Relaxed surfaces of ZrNiSi (Pnma)

Miller indices refer to the conventional cell with roughly a = 6.5 Å, b = 3.8 Å, c = 7.2 Å. A slab's termination, or an adsorbate's site, needn't be the most stable one. Unless it was free, the lattice is the bulk crystal's, which may come from another functional.

A (101) slab (8 Ni, 8 Si and 8 Zr atoms), relaxed in RPBE:
24
Lattice="3.838 0 0 0 9.8327 0 0 0 23.2027" pbc="T T F"
Si 0.96 7.182 7.82
Zr 2.879 9.13 7.787
Zr 0.96 4.264 7.861
Ni 2.879 2.403 8.392
Si 0.96 1.168 8.462
Ni 2.879 6.234 8.531
Ni 0.96 8.821 9.644
Si 2.879 4.222 9.817
Ni 0.96 2.978 10.281
Zr 2.879 0.968 10.678
Zr 0.96 6.01 10.651
Si 2.879 8.022 10.7
Si 0.96 1.811 12.502
Zr 0.96 8.865 12.525
Zr 2.879 3.823 12.552
Ni 2.879 6.854 12.922
Si 0.96 5.611 13.385
Ni 2.879 1.011 13.559
Ni 0.96 3.599 14.672
Si 2.879 8.665 14.741
Ni 0.96 7.429 14.811
Zr 2.879 5.569 15.342
Zr 0.96 0.703 15.415
Si 2.879 2.651 15.382

A (101) slab with N added as an adsorbate (1 N, 16 Ni, 16 Si and 16 Zr atoms), relaxed in RPBE with the first 24 atoms held:
49
Lattice="7.676 0 0 0 9.8327 0 0 0 23.2027" pbc="T T F"
Zr 2.879 9.13 6.537
Zr 6.717 9.13 6.537
Zr 0.96 4.264 6.611
Zr 4.798 4.264 6.611
Si 0.96 7.182 6.57
Si 4.798 7.182 6.57
Ni 2.879 2.403 7.142
Ni 6.717 2.403 7.142
Si 0.96 1.168 7.212
Si 4.798 1.168 7.212
Ni 2.879 6.234 7.281
Ni 6.717 6.234 7.281
Ni 0.96 8.821 8.394
Ni 4.798 8.821 8.394
Si 2.879 4.222 8.567
Si 6.717 4.222 8.567
Ni 0.96 2.978 9.031
Ni 4.798 2.978 9.031
Zr 2.879 0.968 9.428
Zr 6.717 0.968 9.428
Zr 0.96 6.01 9.401
Zr 4.798 6.01 9.401
Si 2.879 8.022 9.45
Si 6.717 8.022 9.45
Si 0.96 1.81 11.245
Si 4.798 1.815 11.263
Zr 2.891 3.829 11.283
Zr 6.704 3.829 11.283
Zr 0.96 8.857 11.291
Zr 4.798 8.863 11.268
Ni 2.891 6.841 11.722
Ni 6.704 6.841 11.722
Si 0.959 5.616 12.071
Si 4.798 5.583 12.24
Ni 2.876 1.019 12.298
Ni 6.719 1.019 12.298
Ni 0.96 3.443 13.262
Ni 4.798 3.514 13.362
Si 2.904 8.672 13.452
Si 6.692 8.672 13.452
Ni 4.798 7.435 13.554
Ni 0.96 7.512 13.607
Si 2.884 2.623 14.143
Si 6.711 2.623 14.143
Zr 0.96 0.69 14.167
Zr 4.797 0.688 14.176
Zr 2.653 5.506 14.258
Zr 6.942 5.506 14.258
N 0.959 6.163 15.111

A (101) slab with N added as an adsorbate (1 N, 16 Ni, 16 Si and 16 Zr atoms), relaxed in RPBE with the first 24 atoms held:
49
Lattice="7.676 0 0 0 9.8327 0 0 0 23.2027" pbc="T T F"
Zr 2.879 9.13 6.537
Zr 6.717 9.13 6.537
Zr 0.96 4.264 6.611
Zr 4.798 4.264 6.611
Si 0.96 7.182 6.57
Si 4.798 7.182 6.57
Ni 2.879 2.403 7.142
Ni 6.717 2.403 7.142
Si 0.96 1.168 7.212
Si 4.798 1.168 7.212
Ni 2.879 6.234 7.281
Ni 6.717 6.234 7.281
Ni 0.96 8.821 8.394
Ni 4.798 8.821 8.394
Si 2.879 4.222 8.567
Si 6.717 4.222 8.567
Ni 0.96 2.978 9.031
Ni 4.798 2.978 9.031
Zr 2.879 0.968 9.428
Zr 6.717 0.968 9.428
Zr 0.96 6.01 9.401
Zr 4.798 6.01 9.401
Si 2.879 8.022 9.45
Si 6.717 8.022 9.45
Si 0.944 1.8 11.239
Si 4.813 1.8 11.239
Zr 2.879 3.808 11.239
Zr 6.717 3.807 11.255
Zr 0.94 8.876 11.31
Zr 4.817 8.876 11.31
Ni 2.879 6.811 11.645
Ni 6.717 6.81 11.688
Si 0.964 5.502 12.174
Si 4.793 5.502 12.174
Ni 2.879 1.142 12.348
Ni 6.717 1.085 12.442
Ni 0.959 3.234 13.248
Ni 4.798 3.234 13.248
Si 2.879 8.555 13.356
Si 6.717 8.641 13.49
Ni 0.938 7.334 13.58
Ni 4.819 7.334 13.58
Zr 6.717 5.415 14.106
Zr 2.879 5.517 14.129
Zr 1.155 0.581 14.441
Zr 4.602 0.581 14.441
Si 6.717 2.54 14.377
Si 2.879 2.776 14.409
N 2.879 1.295 15.436
